Relaxed point defects in Sc2O2Se (P63/mmc)

Each is one defect in a periodic cell, named by the atoms that it adds and removes. Nearby atoms may have rearranged, and its site needn't be the most stable one. Unless it was free, the lattice is the bulk crystal's, which may come from another functional.

N in place of one O atom (NO75Sc76Se38, charge -1), relaxed in r2SCAN+rVV10:
190
Lattice="-3.5703 -6.184 12.8486 -12.4961 -9.276 0 1.7852 -15.46 0" pbc="T T T"
O -10.712 -20.613 0.819
O -7.135 -20.609 0.818
O -8.923 -17.52 0.816
O -5.352 -17.52 0.817
O -1.783 -17.527 0.817
O -10.711 -14.434 0.817
O -7.141 -14.428 0.817
O -3.575 -14.426 0.817
O -0.002 -14.43 0.818
O -12.496 -11.344 0.815
O -8.926 -11.339 0.816
O -5.359 -11.332 0.817
O -1.792 -11.334 0.817
O -10.709 -8.246 0.817
O -7.137 -8.241 0.816
O -3.572 -8.245 0.816
O -0.005 -8.248 0.817
O -5.351 -5.154 0.817
O -1.784 -5.159 0.816
Sc -10.71 -22.675 1.333
Sc -8.924 -19.583 1.323
Sc -5.352 -19.579 1.319
Sc -10.71 -16.497 1.318
Sc -7.139 -16.49 1.316
Sc -3.567 -16.488 1.319
Sc 0.003 -16.49 1.324
Sc -8.927 -13.4 1.318
Sc -5.358 -13.394 1.319
Sc -1.785 -13.396 1.324
Sc -10.712 -10.307 1.323
Sc -7.144 -10.302 1.32
Sc -3.573 -10.304 1.32
Sc 0 -10.311 1.326
Sc -8.925 -7.21 1.324
Sc -5.355 -7.212 1.319
Sc -1.785 -7.218 1.32
Sc -3.567 -4.124 1.32
Sc 0.001 -4.127 1.319
Se -10.71 -24.74 3.207
Se -8.924 -21.643 3.208
Se -3.569 -18.553 3.213
Se -10.712 -18.544 3.202
Se -7.137 -18.547 3.211
Se -12.494 -15.459 3.214
Se -8.924 -15.46 3.214
Se -5.356 -15.458 3.214
Se -1.793 -15.464 3.201
Se -10.711 -12.372 3.211
Se -7.143 -12.367 3.213
Se -3.577 -12.365 3.211
Se -0.003 -12.368 3.208
Se -8.919 -9.279 3.201
Se -5.355 -9.274 3.214
Se -1.787 -9.272 3.212
Se -7.134 -6.183 3.211
Se -3.569 -6.185 3.214
Se -1.787 -3.097 3.21
Sc -7.138 -22.677 5.105
Sc -12.493 -19.58 5.105
Sc -8.923 -19.581 5.104
Sc -5.355 -19.584 5.103
Sc -10.706 -16.489 5.104
Sc -7.141 -16.49 5.104
Sc -3.573 -16.491 5.104
Sc -0.004 -16.493 5.104
Sc -12.495 -13.397 5.104
Sc -8.925 -13.396 5.104
Sc -5.357 -13.397 5.104
Sc -1.789 -13.401 5.105
Sc -10.711 -10.307 5.105
Sc -7.141 -10.304 5.104
Sc -3.568 -10.305 5.104
Sc -5.352 -7.215 5.106
Sc -1.779 -7.213 5.106
Sc -3.57 -4.122 5.105
Sc -10.71 -22.675 5.163
O -12.546 -23.734 5.577
O -8.876 -23.735 5.578
O -10.71 -20.556 5.578
O -7.133 -20.611 5.6
O -3.568 -20.615 5.61
O -12.492 -17.513 5.607
O -8.925 -17.515 5.607
O -5.357 -17.523 5.609
O -1.794 -17.525 5.607
O -10.709 -14.428 5.609
O -7.141 -14.429 5.61
O -3.579 -14.434 5.607
O -12.498 -11.345 5.6
O -8.92 -11.339 5.607
O -5.356 -11.336 5.609
O -1.791 -11.333 5.599
O -7.133 -8.249 5.607
O -3.566 -8.243 5.61
O -1.785 -5.152 5.61
O -12.491 -25.785 7.237
N -10.712 -22.675 7.234
O -7.127 -22.66 7.238
O -12.516 -19.578 7.237
O -8.903 -19.58 7.238
O -5.352 -19.582 7.241
O -1.783 -19.582 7.242
O -10.707 -16.491 7.242
O -7.139 -16.491 7.242
O -3.571 -16.489 7.241
O -12.494 -13.4 7.241
O -8.926 -13.396 7.242
O -5.357 -13.396 7.242
O -1.8 -13.383 7.238
O -10.72 -10.326 7.238
O -7.143 -10.305 7.242
O -3.573 -10.303 7.241
O -5.354 -7.214 7.242
O -1.782 -7.214 7.243
Sc -10.713 -26.791 7.741
Sc -12.459 -23.683 7.729
Sc -8.966 -23.683 7.73
Sc -10.71 -20.659 7.729
Sc -7.144 -20.619 7.74
Sc -3.569 -20.612 7.748
Sc -12.491 -17.53 7.746
Sc -8.925 -17.534 7.746
Sc -5.354 -17.523 7.747
Sc -1.78 -17.515 7.747
Sc -14.279 -14.427 7.749
Sc -10.71 -14.43 7.747
Sc -7.142 -14.43 7.747
Sc -3.564 -14.425 7.746
Sc -8.936 -11.33 7.746
Sc -5.357 -11.335 7.747
Sc -1.781 -11.339 7.74
Sc -7.15 -8.241 7.746
Sc -3.568 -8.244 7.748
Se -12.496 -27.828 9.641
Se -5.354 -21.644 9.64
Se -14.281 -18.552 9.64
Se -10.711 -18.553 9.643
Se -7.138 -18.551 9.641
Se -3.57 -18.552 9.637
Se -12.496 -15.459 9.637
Se -8.927 -15.461 9.635
Se -5.357 -15.459 9.636
Se -1.787 -15.462 9.643
Se -10.711 -12.368 9.641
Se -7.142 -12.37 9.635
Se -3.572 -12.368 9.64
Se -8.924 -9.276 9.642
Se -5.355 -9.277 9.636
Se -3.571 -6.183 9.637
Se -10.71 -24.745 9.661
Se -12.505 -21.639 9.66
Se -8.916 -21.638 9.66
Sc -14.282 -26.795 11.533
Sc -10.709 -26.791 11.529
Sc -12.494 -23.706 11.521
Sc -8.924 -23.704 11.521
Sc -5.356 -23.708 11.528
Sc -14.279 -20.62 11.527
Sc -10.712 -20.615 11.52
Sc -7.146 -20.614 11.529
Sc -3.572 -20.612 11.533
Sc -12.496 -17.523 11.527
Sc -8.932 -17.521 11.527
Sc -5.359 -17.521 11.53
Sc -14.282 -14.426 11.533
Sc -10.711 -14.426 11.528
Sc -7.142 -14.43 11.527
Sc -3.57 -14.435 11.528
Sc -8.923 -11.335 11.526
Sc -5.355 -11.342 11.527
Sc -3.571 -8.248 11.529
O -12.5 -25.771 12.038
O -8.917 -25.768 12.037
O -14.288 -22.68 12.037
O -10.709 -22.674 12.037
O -7.132 -22.675 12.037
O -3.568 -22.675 12.033
O -12.498 -19.578 12.037
O -8.927 -19.574 12.037
O -5.355 -19.58 12.035
O -1.786 -19.583 12.036
O -14.283 -16.49 12.033
O -10.714 -16.485 12.034
O -7.144 -16.488 12.032
O -3.575 -16.494 12.036
O -12.495 -13.398 12.034
O -8.924 -13.398 12.032
O -5.358 -13.402 12.032
O -7.135 -10.31 12.034
O -3.572 -10.309 12.032
